Relaxed structures: MgAl2Se4 on HfSSe

In the stack, the two sheets are strained by up to about 3% to share a cell.

The stack (Al14Hf7Mg7S7Se35), relaxed in r2SCAN+rVV10:
70
Lattice="10.003 0 0 5.0015 8.6628 0 0 0 30.1189" pbc="T T F"
S 4.284 0.829 7.039
S 10.725 2.058 7.04
S 7.144 3.293 7.039
S 3.582 4.541 7.039
S 10.002 5.777 7.037
S 6.427 7.01 7.042
S 12.86 8.259 7.04
Hf 0.002 0.001 8.381
Hf 6.43 1.239 8.388
Hf 2.863 2.474 8.383
Hf 9.289 3.71 8.376
Hf 5.715 4.948 8.385
Hf 12.149 6.192 8.375
Hf 8.572 7.425 8.378
Se 11.437 4.13 9.931
Se 7.861 5.354 9.944
Se 10.709 7.838 9.945
Se 2.147 0.412 9.956
Se 8.579 1.647 9.954
Se 5.004 2.89 9.962
Se 4.285 6.606 9.953
Se 0.308 0.17 13.484
Se 3.886 1.407 13.485
Se 7.452 2.651 13.49
Se 11.022 3.88 13.517
Se 4.598 5.112 13.491
Se 8.173 6.365 13.503
Se 11.752 7.594 13.503
Al 8.174 0.588 14.589
Al 1.742 1.812 14.588
Al 5.313 3.054 14.591
Al 8.876 4.298 14.599
Al 12.463 5.531 14.596
Al 6.022 6.771 14.586
Al 9.602 8.014 14.59
Se 8.164 0.585 16.868
Se 1.738 1.815 16.865
Se 5.31 3.062 16.87
Se 8.883 4.287 16.876
Se 12.459 5.532 16.873
Se 6.027 6.778 16.864
Se 9.597 8.007 16.868
Mg 0.297 0.173 18.337
Mg 3.874 1.405 18.326
Mg 7.442 2.641 18.344
Mg 11.034 3.876 18.336
Mg 4.603 5.13 18.336
Mg 8.169 6.349 18.332
Mg 11.734 7.594 18.335
Se 6.019 0.992 19.801
Se 9.597 2.234 19.8
Se 3.175 3.472 19.798
Se 6.742 4.709 19.801
Se 10.315 5.94 19.798
Se 13.881 7.185 19.799
Se 7.452 8.419 19.795
Al 6.027 0.995 22.077
Al 9.599 2.233 22.077
Al 3.167 3.469 22.076
Al 6.742 4.71 22.078
Al 10.314 5.947 22.076
Al 13.887 7.183 22.076
Al 7.455 8.421 22.073
Se 0.311 0.171 23.169
Se 3.883 1.406 23.169
Se 7.455 2.646 23.169
Se 11.026 3.884 23.169
Se 4.597 5.119 23.169
Se 8.17 6.361 23.169
Se 11.744 7.594 23.169
